Relaxed point defects in CaY11Rh6Pt30 (P-3m1)

Each is one defect in a periodic cell, named by the atoms that it adds and removes. Nearby atoms may have rearranged, and its site needn't be the most stable one. Unless it was free, the lattice is the bulk crystal's, which may come from another functional.

One interstitial B atom (BCaPt30Rh6Y11), relaxed in r2SCAN with the lattice free:
49
Lattice="0 0 7.0813 5.7884 10.0258 0 -11.5768 0 0" pbc="T T T"
Pt -7.213 0.843 1.153
Pt -4.308 0.843 1.153
Rh -10.057 0.873 1.193
Rh -1.464 0.873 1.193
Y 0.028 3.332 1.159
Pt -8.661 3.351 1.153
Y -5.76 3.354 1.162
Pt -2.859 3.351 1.153
Pt -7.209 5.867 1.153
Pt -4.312 5.867 1.153
Pt -1.419 5.86 1.166
Pt 1.475 5.86 1.166
Rh -5.76 8.315 1.193
Y -2.885 8.377 1.159
Pt 0.028 8.367 1.166
Y 2.941 8.377 1.159
Ca -11.549 0.012 3.522
Pt -8.668 0.012 3.522
Y -5.76 0.012 3.522
Pt -2.853 0.012 3.522
Pt -10.108 2.507 3.522
Pt -7.214 2.514 3.518
Pt -4.306 2.514 3.518
Pt -1.413 2.507 3.522
Y -8.655 5.025 3.522
Pt -5.76 5.033 3.518
Y -2.866 5.025 3.522
Pt 0.028 5.017 3.525
Pt -7.201 7.542 3.522
Pt -4.32 7.542 3.522
Pt -1.426 7.535 3.525
Pt 1.482 7.535 3.525
Y -8.673 1.672 5.885
Pt -5.76 1.683 5.878
Y -2.848 1.672 5.885
Rh 0.028 1.734 5.851
Pt -7.207 4.189 5.878
Pt -4.313 4.189 5.878
Pt -1.42 4.182 5.891
Pt 1.476 4.182 5.891
Y -5.76 6.717 5.885
Pt -2.873 6.698 5.891
Y 0.028 6.696 5.882
Pt 2.929 6.698 5.891
Rh -4.269 9.177 5.851
Pt -1.425 9.207 5.891
Pt 1.481 9.207 5.891
Rh 4.325 9.177 5.851
B -11.549 0.012 7.062
